Relaxed structures from a DFT study of F on O's site next to a vacancy of Si in SiO2 (P3221)

They can include metastable forms, forms that only their symmetry keeps from distorting, and reference structures, such as a clean host or a free molecule. Many lattices were held, and may come from another functional. Learned potentials proposed many of the starting structures, and made any amorphous part.

A supercell with the defect (1 F, 95 O and 47 Si atoms, net moment 1 μB), relaxed in HSE06:
143
Lattice="-12.2981 4.2602 0 -2.4596 -12.7805 0 7.3788 4.2602 10.8321" pbc="T T T"
Si -3.601 -6.372 0.012
Si -6.057 -2.077 0.04
Si -1.156 -2.003 0.002
Si -8.485 2.189 0.014
Si -11.092 -2.016 0.1
O -12.028 -6.348 0.401
O -4.607 -10.176 0.639
O -7.107 -6.011 0.644
O -11.986 2.474 0.626
O -7.033 2.494 0.638
O -2.174 -6.097 0.688
O -9.631 -1.718 0.702
O -4.64 -1.86 0.765
O -2.204 -11.097 1.035
O -9.555 -6.789 1.143
O -7.158 -2.504 1.136
O -4.657 -6.808 1.151
O -2.145 -2.516 1.169
O -4.577 1.765 1.152
O -9.508 1.862 1.211
O -12.064 -2.566 1.277
Si -11.061 -6.573 1.671
Si -3.595 -10.719 1.777
Si -6.1 -6.515 1.799
Si -8.589 -2.24 1.816
Si -6.036 1.981 1.797
Si -10.982 2.054 1.817
Si -1.21 -6.471 1.92
Si -3.571 -2.299 1.886
O -6.566 0.593 2.422
O -1.712 0.704 2.419
O -11.493 -7.893 2.48
O -6.632 -7.873 2.475
O -9.128 -3.614 2.456
O -11.439 0.678 2.51
O -4.022 -3.675 2.597
O -11.138 -5.295 2.659
O -1.828 -7.687 2.758
O -5.994 -5.372 2.93
O -1.114 -5.225 2.925
O 1.32 -1.057 2.95
O -3.499 -9.613 2.961
O -8.467 -1.126 2.973
O -3.476 -1.14 3.004
O -5.983 3.078 2.974
Si -10.208 -4.255 3.467
Si -7.544 -8.539 3.627
Si -0.135 -4.175 3.632
Si -7.516 0.012 3.593
Si -2.585 0.057 3.607
Si -10.005 4.296 3.62
Si -5.084 -4.27 3.661
Si -2.749 -8.464 3.825
O -11.131 -3.118 4.144
O -6.026 -3.087 4.216
O -8.442 1.174 4.213
O 1.382 1.203 4.247
O -8.542 -7.451 4.266
O -1.054 -3.021 4.271
O -3.564 1.14 4.284
O -3.776 -7.485 4.648
O -9.406 -5 4.643
O -1.573 -0.495 4.738
O 0.744 -4.875 4.791
O -6.598 -0.597 4.773
O -9.101 3.644 4.786
O -4.134 3.639 4.778
O -1.773 -9.142 4.916
O -4.295 -4.917 4.913
Si -8.699 -6.261 5.327
Si 1.226 -6.305 5.354
Si -6.087 -1.99 5.399
Si -1.094 -1.877 5.404
Si -8.535 2.266 5.396
Si -3.626 2.267 5.441
Si 1.268 2.247 5.47
Si -3.727 -6.203 5.675
F -7.265 -5.8 5.785
O -9.566 -1.925 5.909
O -2.159 -6.029 6.043
O -4.629 -1.765 6.04
O 0.37 -1.697 6.042
O -7.082 2.527 6.038
O -2.162 2.484 6.076
O 2.72 2.498 6.12
O -7.095 -2.502 6.55
O 0.279 -6.783 6.57
O 2.785 -2.539 6.561
O -2.114 -2.304 6.571
O 0.279 1.654 6.599
O -4.637 1.781 6.604
O -7.096 6.041 6.599
Si -8.586 -2.31 7.129
Si -1.169 -6.518 7.225
O -4.399 -6.365 7.209
Si 1.331 -2.272 7.202
Si -3.584 -2.158 7.2
Si -6.115 1.983 7.209
Si -1.167 1.968 7.237
Si 3.749 2.006 7.262
O -5.508 -5.609 7.76
O -9.05 -3.677 7.842
O 0.767 -3.647 7.819
O -6.652 0.587 7.795
O -4.225 4.616 7.786
O -1.698 -7.878 7.9
O -3.939 -3.564 7.87
O -1.728 0.627 7.914
O 3.258 0.615 7.901
O 3.69 -5.379 8.219
O -1.089 -5.391 8.374
O 1.411 -1.187 8.388
O -3.634 -1.05 8.367
O -6.098 3.058 8.422
O -1.041 3.077 8.392
O 3.822 3.121 8.426
Si -4.895 -4.437 8.805
Si -7.559 -0.121 8.926
Si 2.324 -8.517 9.032
Si -0.154 -4.245 9.003
Si 2.352 -0.066 9.048
Si -2.676 0.031 9.069
Si -5.161 4.192 9.08
Si -0.1 4.191 9.06
O -6.06 -3.533 9.513
O -1.08 -3.092 9.637
O -6.021 5.425 9.644
O 1.427 -7.343 9.668
O -3.611 1.151 9.75
O 3.898 -3.288 9.751
O 1.413 1.018 9.764
O -6.582 -0.958 9.891
O -1.06 5.196 9.851
O -4.036 -5.047 10.012
O 3.318 -0.74 10.144
O 0.921 3.55 10.132
O 0.776 -4.855 10.172
O -1.744 -0.624 10.211
O 5.712 3.647 10.201
O -4.302 3.613 10.318
Si -6.122 -2.317 10.616
Si 1.329 -6.22 10.823
Si -1.178 -2.002 10.821
